Relaxed structures from a DFT study of an O vacancy in amorphous InGaZnO4 (cooled at 3 K/ps)

They can include metastable forms and reference structures, such as a clean host or a free molecule. Learned potentials proposed many of the starting structures, and made any amorphous part.

A periodic cell (Ga24In24O95Zn24), relaxed in HSE06:
167
Lattice="12.7998 0 0 0 12.7998 0 0 0 12.7998" pbc="T T T"
In 1.502 2.444 0.109
O 6.988 11.389 0.117
O 4.197 6.424 0.344
O 1.634 11.698 0.293
O 6.387 8.741 0.432
O 9.617 10.34 0.599
In 3.433 12.698 0.626
O 11.549 12.224 0.729
O 4.603 3.491 0.891
O 1.908 4.621 0.866
In 10.41 6.348 0.946
Ga 3.526 8.048 0.968
O 1.69 8.064 1.048
O 12.528 1.941 1.167
O 4.49 10.901 1.2
O 9.169 4.564 1.257
O 11.874 4.814 1.254
Ga 3.702 4.996 1.379
O 12.493 9.618 1.351
O 5.274 0.616 1.477
Ga 0.259 11.423 1.466
Zn 9.56 12.249 1.644
O 2.438 1.443 1.701
O 6.727 6.291 1.811
Ga 6.192 11.784 1.818
In 10.766 3.109 1.863
O 9.766 1.326 2.057
Ga 5.314 2.327 2.128
Ga 0.626 5.002 2.223
Ga 7.677 4.817 2.304
In 10.445 9.082 2.258
Zn 6.613 8.374 2.447
O 7.018 3.044 2.46
O 4.319 8.205 2.628
Ga 0.758 8.524 2.648
O 7.742 12.501 2.641
O 0.475 6.625 3.04
In 0.918 1.351 3.1
O 8.543 8.702 3.074
O 6.217 10.397 3.113
O 3.485 5.201 3.172
O 10.182 11.044 3.159
O 0.347 11.999 3.207
O 0.746 3.636 3.436
In 4.1 10.135 3.463
In 8.466 1.601 3.655
O 11.95 8.731 3.735
O 4.593 2.566 3.785
O 1.935 9.378 3.824
O 3.136 11.897 3.798
In 8.188 10.829 3.862
O 10.112 3.259 3.999
O 7.842 5.117 4.108
Zn 2.709 3.57 4.188
In 4.57 6.642 4.197
O 10.327 6.349 4.296
Zn 3.948 0.758 4.351
O 12.162 1.343 4.45
Zn 6.248 3.758 4.43
Ga 11.974 7.013 4.389
Zn 8.37 7.181 4.38
In 11.197 12.367 4.383
O 6.332 7.715 4.521
O 2.232 1.662 4.781
Zn 11.999 3.153 4.813
O 9.228 0.101 5.035
In 1.501 11.324 5.072
O 7.211 2.285 5.187
In 9.535 4.736 5.385
O 5.361 5.113 5.482
Zn 1.796 8.307 5.5
O 5.356 0.029 5.642
O 8.041 9.916 5.629
O 4.539 10.04 5.643
O 0.358 6.992 5.801
O 3.336 7.219 5.814
O 12.259 11.577 5.988
O 2.201 4.168 6.067
O 11.974 4.494 6.161
In 6.244 9.018 6.161
O 8.502 6.469 6.346
Ga 5.958 1.592 6.383
Ga 0.842 5.326 6.405
O 1.37 9.817 6.618
Ga 4.357 11.614 6.608
Zn 4.092 4.265 6.656
Zn 6.651 5.92 6.712
O 2.666 12.337 6.67
Zn 8.697 0.524 6.816
In 2.332 1.645 6.88
O 4.362 2.388 6.871
Zn 12.208 9.834 7.074
Ga 8.944 10.038 7.203
O 10.423 9.027 7.331
O 9.571 4.065 7.49
Ga 3.862 7.254 7.548
Zn 9.738 7.226 7.644
O 5.688 7.522 7.558
Zn 12.038 12.731 7.587
O 7.214 1.468 7.708
O 0.471 1.345 7.802
O 8.577 11.666 7.875
Zn 11.533 4.81 8.089
O 7.429 9.349 8.061
O 10.193 1.006 8.163
O 3.845 5.486 8.175
O 6.433 4.817 8.346
O 0.736 5.539 8.286
O 4.955 11.133 8.32
Zn 1.895 9.868 8.543
Ga 9.917 2.691 8.712
Zn 8.251 4.858 8.781
O 3.077 8.264 8.847
O 11.428 11.356 8.831
O 0.09 9.03 8.889
O 11.024 6.468 8.952
Zn 6.811 11.027 9.012
O 2.365 2.755 9.058
Zn 2.241 4.724 9.089
O 8.526 6.76 9.255
Zn 0.059 7.147 9.332
O 4.648 0.834 9.433
O 11.481 3.353 9.48
In 6.821 7.958 9.454
In 6.688 1.843 9.617
Ga 5.084 5.106 9.59
In 9.605 12.257 9.604
In 0.417 2.182 9.677
Ga 4.04 11.916 9.736
O 2.305 11.351 9.794
O 8.534 3.125 9.907
Ga 11.492 9.771 9.878
O 7.436 12.55 10.12
Ga 3.658 2.134 10.215
O 5.091 3.347 10.243
O 5.493 6.738 10.513
Ga 9.897 6.931 10.6
O 9.725 10.313 10.647
O 3.213 5.339 10.669
In 3.384 7.446 10.739
O 6.497 9.688 10.696
O 11.297 8.137 11.022
O 1.193 7.165 11.128
Zn 1.071 11.896 11.205
O 0.2 0.923 11.312
O 0.716 3.708 11.333
O 12.423 10.478 11.433
O 10.244 0.037 11.493
Zn 11.647 4.095 11.457
O 4.793 11.798 11.477
O 10.248 5.41 11.637
Ga 6.51 12.681 11.721
O 3.034 1.508 11.809
O 6.683 1.697 11.766
O 8.428 7.528 11.765
Zn 1.638 5.377 11.855
In 8.798 3.787 11.981
O 6.999 4.715 12.002
O 3.775 8.932 12.124
In 8.146 9.561 12.111
Ga 10.752 11.14 12.14
Zn 5.683 3.321 12.158
In 0.202 8.582 12.326
O 10.54 2.709 12.373
Ga 5.263 10.078 12.351
Ga 11.504 1.067 12.504
In 6.503 6.679 12.569

A periodic cell (Ga24In24O95Zn24), relaxed in r2SCAN:
167
Lattice="12.7998 0 0 0 12.7998 0 0 0 12.7998" pbc="T T T"
In 1.54 2.415 0.056
O 7.009 11.378 0.1
O 4.187 6.425 0.31
O 6.385 8.722 0.415
O 1.618 11.701 0.378
O 9.635 10.339 0.583
O 11.531 12.232 0.719
O 1.9 4.625 0.844
O 4.619 3.494 0.893
In 10.37 6.377 0.891
Ga 3.545 8.064 0.946
O 1.708 8.092 1.052
O 12.545 1.959 1.156
O 9.152 4.576 1.239
O 11.871 4.851 1.216
O 4.54 10.798 1.213
In 3.305 12.516 1.28
Ga 3.694 4.994 1.354
O 12.479 9.611 1.359
Ga 0.195 11.415 1.489
O 5.258 0.57 1.562
Zn 9.575 12.237 1.615
O 2.439 1.549 1.758
In 10.769 3.141 1.843
O 6.679 6.27 1.819
Ga 6.243 11.758 1.804
O 9.884 1.289 2.123
Ga 5.339 2.318 2.117
Ga 0.619 5.027 2.197
Ga 7.664 4.812 2.301
In 10.455 9.065 2.251
O 7.064 3.007 2.416
Zn 6.636 8.369 2.426
O 4.33 8.183 2.615
O 7.787 12.515 2.588
Ga 0.773 8.538 2.654
O 0.493 6.645 3.044
O 8.545 8.695 3.043
In 0.847 1.446 3.095
O 6.267 10.404 3.138
O 10.217 11.039 3.139
O 3.452 5.198 3.151
O 0.345 12.046 3.214
O 0.696 3.677 3.444
In 4.151 10.106 3.472
O 3.201 11.972 3.499
In 8.466 1.615 3.62
O 4.632 2.599 3.784
O 11.978 8.757 3.76
O 1.957 9.441 3.825
In 8.23 10.874 3.887
O 10.107 3.272 3.99
O 7.823 5.12 4.108
Zn 2.721 3.589 4.154
In 4.582 6.629 4.163
O 10.323 6.369 4.276
Zn 3.968 0.783 4.353
Zn 6.249 3.766 4.436
Ga 11.977 7.025 4.394
Zn 8.386 7.223 4.381
In 11.177 12.404 4.37
O 6.34 7.725 4.497
O 12.189 1.357 4.574
O 2.253 1.691 4.722
Zn 11.966 3.182 4.828
O 9.173 0.05 5.008
In 1.471 11.338 5.014
O 7.235 2.302 5.179
In 9.524 4.752 5.385
O 5.355 5.123 5.477
Zn 1.802 8.333 5.505
O 5.374 0.023 5.6
O 8.122 9.827 5.599
O 4.53 10.057 5.614
O 0.364 7.02 5.81
O 3.323 7.217 5.78
O 12.229 11.553 5.967
O 2.186 4.15 6.053
In 6.261 9.032 6.139
O 11.958 4.534 6.157
O 8.501 6.505 6.335
Ga 5.969 1.597 6.358
Ga 0.845 5.342 6.392
O 2.679 12.371 6.493
Zn 4.087 4.266 6.641
O 1.39 9.846 6.615
Ga 4.366 11.628 6.599
Zn 6.66 5.93 6.684
Zn 8.686 0.515 6.789
In 2.296 1.708 6.83
O 4.37 2.391 6.829
Zn 12.224 9.832 7.066
Ga 8.969 10.023 7.203
O 10.45 9.016 7.393
O 9.561 4.079 7.483
Ga 3.847 7.258 7.519
O 5.676 7.525 7.521
Zn 9.746 7.213 7.645
Zn 12.023 12.722 7.555
O 7.221 1.453 7.683
O 0.461 1.318 7.782
O 8.568 11.659 7.843
O 7.42 9.36 8.031
O 10.192 0.997 8.108
Zn 11.536 4.805 8.091
O 3.838 5.49 8.152
O 6.444 4.837 8.312
O 0.731 5.551 8.274
O 4.942 11.116 8.294
Zn 1.902 9.876 8.549
Ga 9.915 2.68 8.68
Zn 8.251 4.856 8.793
O 3.073 8.266 8.83
O 11.431 11.357 8.81
O 2.359 2.78 8.934
O 0.113 9.026 8.881
O 11.028 6.462 8.953
Zn 6.804 11.02 9.013
Zn 2.228 4.738 9.078
O 8.524 6.763 9.262
Zn 0.065 7.146 9.329
O 4.644 0.832 9.363
In 6.798 7.947 9.404
O 11.475 3.333 9.461
In 6.688 1.827 9.599
Ga 5.089 5.102 9.561
In 9.599 12.259 9.58
In 0.435 2.167 9.665
Ga 4.045 11.922 9.734
O 2.3 11.367 9.785
O 8.529 3.108 9.883
Ga 11.503 9.771 9.856
Ga 3.647 2.16 10.114
O 7.441 12.547 10.103
O 5.117 3.338 10.177
O 5.49 6.728 10.495
Ga 9.907 6.923 10.594
O 9.732 10.305 10.625
O 3.219 5.3 10.657
In 3.385 7.423 10.728
O 6.533 9.653 10.667
O 11.312 8.136 11.012
O 1.2 7.15 11.114
O 0.222 0.917 11.33
O 0.699 3.712 11.287
Zn 1.146 11.916 11.258
Zn 11.642 4.097 11.437
O 12.45 10.495 11.422
O 4.861 11.732 11.399
O 10.252 0.046 11.47
O 10.235 5.382 11.61
O 3.032 1.618 11.701
Ga 6.492 12.674 11.711
O 6.686 1.694 11.775
Zn 1.624 5.359 11.832
O 8.493 7.481 11.844
In 8.762 3.753 11.97
O 6.957 4.688 11.964
Zn 5.615 3.289 12.114
O 3.765 8.94 12.092
In 8.164 9.537 12.103
Ga 10.759 11.142 12.11
In 0.221 8.591 12.315
Ga 5.27 10.069 12.302
O 10.534 2.707 12.38
Ga 11.508 1.074 12.496
In 6.495 6.654 12.557

A periodic cell (Ga24In24O95Zn24), relaxed in HSE06:
167
Lattice="12.7998 0 0 0 12.7998 0 0 0 12.7998" pbc="T T T"
In 1.528 2.412 0.061
O 7.008 11.386 0.101
O 4.194 6.419 0.327
O 6.395 8.725 0.404
O 1.613 11.712 0.396
O 9.631 10.33 0.586
O 11.521 12.239 0.73
O 4.619 3.488 0.892
O 1.902 4.623 0.85
In 10.387 6.364 0.911
Ga 3.546 8.053 0.949
O 1.711 8.116 1.05
O 12.531 1.96 1.147
O 9.155 4.572 1.235
O 11.86 4.834 1.241
O 4.537 10.805 1.201
In 3.292 12.499 1.322
Ga 3.696 4.987 1.359
O 12.477 9.613 1.357
Ga 0.185 11.417 1.495
O 5.24 0.565 1.595
Zn 9.571 12.254 1.63
O 2.412 1.529 1.753
In 10.753 3.133 1.836
O 6.723 6.289 1.798
Ga 6.237 11.761 1.798
O 9.807 1.328 2.082
Ga 5.322 2.317 2.125
Ga 0.619 5.017 2.196
In 10.454 9.066 2.248
Ga 7.67 4.814 2.293
O 7.033 3.029 2.444
Zn 6.642 8.361 2.419
O 4.319 8.184 2.622
Ga 0.771 8.54 2.65
O 7.778 12.499 2.612
O 0.485 6.644 3.018
In 0.839 1.439 3.093
O 8.556 8.7 3.063
O 6.26 10.389 3.111
O 10.212 11.044 3.146
O 3.473 5.204 3.151
O 0.35 12.036 3.222
O 0.708 3.672 3.44
In 4.158 10.098 3.474
O 3.204 11.95 3.503
In 8.465 1.611 3.639
O 11.97 8.745 3.741
O 4.602 2.592 3.783
O 1.948 9.438 3.828
In 8.222 10.839 3.854
O 10.098 3.279 3.988
O 7.834 5.124 4.097
Zn 2.714 3.583 4.156
In 4.572 6.634 4.176
O 10.334 6.357 4.294
Zn 3.947 0.778 4.364
Zn 6.244 3.761 4.42
Ga 11.982 7.019 4.375
Zn 8.382 7.193 4.372
In 11.175 12.388 4.391
O 12.147 1.36 4.506
O 6.333 7.716 4.505
O 2.224 1.677 4.735
Zn 11.961 3.184 4.811
O 9.2 0.088 5.02
In 1.467 11.322 5.016
O 7.217 2.294 5.175
In 9.523 4.748 5.381
O 5.354 5.118 5.467
Zn 1.796 8.33 5.509
O 5.36 0.029 5.604
O 8.059 9.905 5.606
O 4.544 10.059 5.605
O 0.375 6.999 5.778
O 3.34 7.241 5.789
O 2.196 4.163 6.046
O 12.242 11.575 5.974
In 6.255 9.025 6.135
O 11.973 4.513 6.164
O 8.505 6.481 6.337
Ga 5.962 1.593 6.36
Ga 0.844 5.334 6.39
O 2.682 12.357 6.474
Zn 4.089 4.261 6.639
O 1.374 9.844 6.616
Ga 4.368 11.623 6.59
Zn 6.652 5.933 6.678
Zn 8.689 0.513 6.808
In 2.301 1.686 6.832
O 4.356 2.38 6.824
Zn 12.206 9.846 7.078
Ga 8.953 10.029 7.186
O 10.43 9.016 7.305
O 9.574 4.066 7.48
Ga 3.859 7.26 7.525
O 5.681 7.535 7.526
Zn 9.75 7.224 7.641
Zn 12.028 12.727 7.578
O 7.208 1.458 7.688
O 0.495 1.299 7.813
O 8.583 11.654 7.858
O 7.422 9.35 8.023
O 10.191 0.996 8.139
Zn 11.544 4.807 8.092
O 3.854 5.493 8.148
O 6.453 4.853 8.314
O 0.739 5.564 8.267
O 4.943 11.136 8.287
Zn 1.896 9.87 8.552
Ga 9.923 2.683 8.694
Zn 8.263 4.86 8.771
O 3.08 8.264 8.834
O 11.427 11.339 8.808
O 2.363 2.793 8.937
O 0.102 9.03 8.886
O 11.028 6.464 8.954
Zn 6.807 11.012 9.01
Zn 2.241 4.749 9.062
O 8.534 6.769 9.26
Zn 0.062 7.15 9.339
O 4.643 0.84 9.383
In 6.816 7.945 9.405
O 11.495 3.327 9.453
In 6.691 1.822 9.604
Ga 5.101 5.112 9.558
In 9.607 12.245 9.589
In 0.458 2.176 9.677
Ga 4.046 11.927 9.729
O 2.305 11.368 9.789
O 8.535 3.116 9.887
Ga 11.521 9.782 9.887
Ga 3.653 2.178 10.115
O 7.453 12.545 10.097
O 5.121 3.351 10.178
O 5.501 6.734 10.492
O 3.22 5.328 10.645
Ga 9.912 6.931 10.598
O 9.749 10.304 10.64
In 3.389 7.431 10.723
O 6.558 9.645 10.662
O 11.323 8.136 11.018
O 1.206 7.162 11.128
O 0.209 0.919 11.319
O 0.7 3.717 11.298
Zn 1.158 11.925 11.273
Zn 11.638 4.083 11.425
O 12.454 10.495 11.445
O 4.878 11.707 11.376
O 10.258 0.035 11.47
O 10.247 5.395 11.617
O 2.994 1.641 11.681
Ga 6.493 12.658 11.692
O 6.66 1.675 11.755
Zn 1.642 5.358 11.832
O 8.484 7.492 11.819
In 8.78 3.786 11.961
O 6.971 4.691 11.987
Zn 5.633 3.29 12.118
O 3.784 8.92 12.096
In 8.168 9.535 12.102
Ga 10.758 11.141 12.127
In 0.221 8.589 12.324
Ga 5.274 10.064 12.305
O 10.524 2.707 12.363
Ga 11.502 1.076 12.487
In 6.511 6.662 12.549
